Relaxed surfaces of P3Mn2Li5O6 (P2)

Miller indices refer to the conventional cell with roughly a = 4.2 Å, b = 21.5 Å, c = 4.2 Å, beta = 90.3°. A slab's termination, or an adsorbate's site, needn't be the most stable one. Unless it was free, the lattice is the bulk crystal's, which may come from another functional.

A (010) slab (10 Li, 4 Mn, 12 O and 6 P atoms), relaxed in r2SCAN with the first 17 atoms held:
32
Lattice="4.2372 0 0 0.0033 4.2332 0 0 0 33.6798" pbc="T T F"
P 0 0 12.384
Li 2.119 0 14.15
Li 0.002 2.117 14.151
O 1.243 1.24 15.292
O 2.998 2.993 15.292
P 2.12 2.117 16.232
Li 0 0 16.29
O 3.008 1.229 17.112
O 1.233 3.004 17.112
Li 2.119 0 18.384
Li 0.002 2.117 18.385
O 0.884 0.882 19.485
O 3.356 3.352 19.485
P 0 0 20.415
Li 2.12 2.117 20.492
O 3.352 0.888 21.297
O 0.888 3.345 21.297
P 0 0 7.185
Mn 2.119 0 8.251
Mn 0.002 2.117 8.253
P 2.12 2.117 9.807
Mn 2.119 0 11.105
Mn 0.002 2.117 11.104
Li 2.119 0 22.518
Li 0.002 2.117 22.528
O 1.246 1.226 23.666
O 2.995 3.007 23.666
Li 0 0 24.587
P 2.12 2.117 24.591
O 3.023 1.247 25.483
O 1.218 2.986 25.483
Li 0.002 2.117 26.459
